Relaxed structures: Fm-3m Al(110) on Pm-3m ScPd3(110)

2 cells of Al(110) on 1 of ScPd3(110), with [001] along [001]; the film is strained by −0.3% and −0.3% in the plane and +0.5% along its normal. The learned potential PET-MAD placed the film on the substrate, for up to three pairs of terminations. DFT then relaxed up to 6 Å on each side of the interface, with the rest of the substrate held and the rest of the film rigid, and the same atoms of each slab alone.

The interface (Al18Pd15Sc5), relaxed in r2SCAN+rVV10:
38
Lattice="3.9657 0 0 0 5.6084 0 0 0 38.4" pbc="T T F"
Pd 0.001 0.001 6.716
Sc 0.003 2.81 6.798
Pd 1.984 1.414 7.952
Pd 1.983 4.198 7.952
Sc 3.965 0.002 9.425
Pd 0 2.808 9.411
Pd 1.982 1.4 10.808
Pd 1.983 4.21 10.809
Pd 0 0 12.201
Sc 0 2.804 12.201
Pd 1.983 1.402 13.603
Pd 1.983 4.206 13.603
Sc 0 0 14.924
Pd 0.001 2.804 14.986
Pd 1.984 1.381 16.427
Pd 1.984 4.227 16.427
Sc 0.001 2.804 17.581
Pd 0.001 0 17.843
Pd 1.985 1.411 19.366
Pd 1.984 4.198 19.366
Al 0.002 0.001 20.339
Al 0.002 2.805 20.48
Al 1.985 1.386 21.899
Al 1.985 4.224 21.899
Al 0.003 0 23.24
Al 0.003 2.804 23.249
Al 1.986 1.401 24.706
Al 1.986 4.207 24.706
Al 0.003 2.803 26.142
Al 0.003 5.607 26.142
Al 1.984 1.398 27.584
Al 1.984 4.202 27.584
Al 0.003 2.797 28.96
Al 0.003 5.601 28.96
Al 1.986 1.389 30.435
Al 1.986 4.193 30.435
Al 0.004 2.788 31.762
Al 0.004 5.593 31.762

The strained slab of Fm-3m Al(110) alone (Al18), relaxed in r2SCAN+rVV10:
18
Lattice="3.9657 0 0 0 5.6084 0 0 0 25.6" pbc="T T F"
Al 0.009 0.002 7.153
Al 0.009 2.806 7.153
Al 1.992 1.405 8.448
Al 1.992 4.209 8.448
Al 0.009 0.004 9.923
Al 0.009 2.808 9.923
Al 1.992 1.407 11.322
Al 1.992 4.212 11.322
Al 0.009 0.008 12.792
Al 0.009 2.812 12.792
Al 1.991 1.407 14.234
Al 1.991 4.211 14.234
Al 0.01 0.002 15.61
Al 0.01 2.806 15.61
Al 1.993 1.398 17.085
Al 1.993 4.202 17.085
Al 0.011 2.798 18.412
Al 0.011 5.602 18.412

The interface (Al18Pd15Sc5), relaxed in r2SCAN+rVV10:
38
Lattice="3.9657 0 0 0 5.6084 0 0 0 38.4" pbc="T T F"
Pd 1.984 1.388 6.671
Pd 1.986 4.224 6.67
Sc 0.004 0.005 7.947
Pd 0.003 2.809 8.004
Pd 1.985 1.402 9.393
Pd 1.984 4.211 9.394
Sc 0.003 2.806 10.747
Pd 0.001 0.003 10.775
Pd 1.983 1.402 12.148
Pd 1.983 4.206 12.148
Sc 0 0 13.55
Pd 0 2.804 13.55
Pd 1.983 1.405 14.97
Pd 1.983 4.202 14.97
Sc 0 2.803 16.284
Pd 0 5.607 16.325
Pd 1.983 1.423 17.795
Pd 1.983 4.181 17.795
Sc 0 5.606 18.893
Pd 0 2.801 19.425
Al 1.983 1.421 20.465
Al 1.983 4.181 20.465
Al 0 2.801 21.936
Al 0 5.605 21.908
Al 1.983 1.398 23.315
Al 1.983 4.201 23.315
Al 0 2.799 24.767
Al 3.965 5.603 24.763
Al 1.982 1.396 26.227
Al 1.982 4.2 26.227
Al 3.964 2.795 27.669
Al 3.964 5.599 27.669
Al 1.983 1.39 29.045
Al 1.983 4.195 29.045
Al 0 2.786 30.52
Al 0 5.59 30.52
Al 1.984 1.382 31.847
Al 1.984 4.186 31.847
